Relaxed surfaces of Dy6H8O3Cl4 (P3m1)

Miller indices refer to the conventional cell with roughly a = 3.7 Å, c = 25.4 Å. A slab's termination, or an adsorbate's site, needn't be the most stable one. Unless it was free, the lattice is the bulk crystal's, which may come from another functional.

A (0001) slab (4 Cl, 6 Dy, 8 H and 3 O atoms), relaxed in r2SCAN+rVV10 with the first 11 atoms held:
21
Lattice="3.7116 0 0 -1.8558 3.2143 0 0 0 37.584" pbc="T T F"
Dy 0 0 12.367
Cl 0 2.143 14.155
Cl 1.856 1.071 17.124
Dy 0 0 18.903
H 0 2.143 19.236
H 1.856 1.071 19.739
O 0 0 21.248
Dy 1.856 1.071 21.854
H 0 2.143 22.877
H 1.856 1.071 24.162
Dy 0 2.143 25.173
Cl 1.856 1.071 7.665
Dy 0 2.143 9.416
O 0 0 10.056
H 0 2.143 11.519
H 1.856 1.071 12.041
O 0 0 25.784
H 0 2.143 27.29
H 1.856 1.071 27.798
Dy 0 0 28.123
Cl 0 2.143 29.907

A (0001) slab (8 Cl, 12 Dy, 16 H and 6 O atoms), relaxed in r2SCAN+rVV10 with the first 24 atoms held:
42
Lattice="3.7116 0 0 -1.8558 3.2143 0 0 0 62.807" pbc="T T F"
Dy 0 0 18.903
H 0 2.143 19.236
H 1.856 1.071 19.739
O 0 0 21.248
Dy 1.856 1.071 21.854
H 0 2.143 22.877
H 1.856 1.071 24.162
Dy 0 2.143 25.173
O 0 0 25.789
H 0 2.143 27.295
H 1.856 1.071 27.804
Dy 0 0 28.124
Cl 0 2.143 29.914
Cl 1.856 1.071 32.893
Dy 0 2.143 34.639
O 0 0 35.282
H 0 2.143 36.748
H 1.856 1.071 37.268
Dy 0 0 37.59
Cl 0 2.143 39.378
Cl 1.856 1.071 42.347
Dy 0 0 44.126
H 0 2.143 44.459
H 1.856 1.071 44.962
Cl 1.856 1.071 7.643
Dy 0 2.143 9.393
O 0 0 10.032
H 0 2.143 11.496
H 1.856 1.071 12.015
Dy 0 0 12.343
Cl 0 2.143 14.122
Cl 1.856 1.071 17.122
O 0 0 46.465
Dy 1.856 1.071 47.078
H 0 2.143 48.092
H 1.856 1.071 49.379
Dy 0 2.143 50.391
O 0 0 51.002
H 0 2.143 52.508
H 1.856 1.071 53.015
Dy 0 0 53.34
Cl 0 2.143 55.124
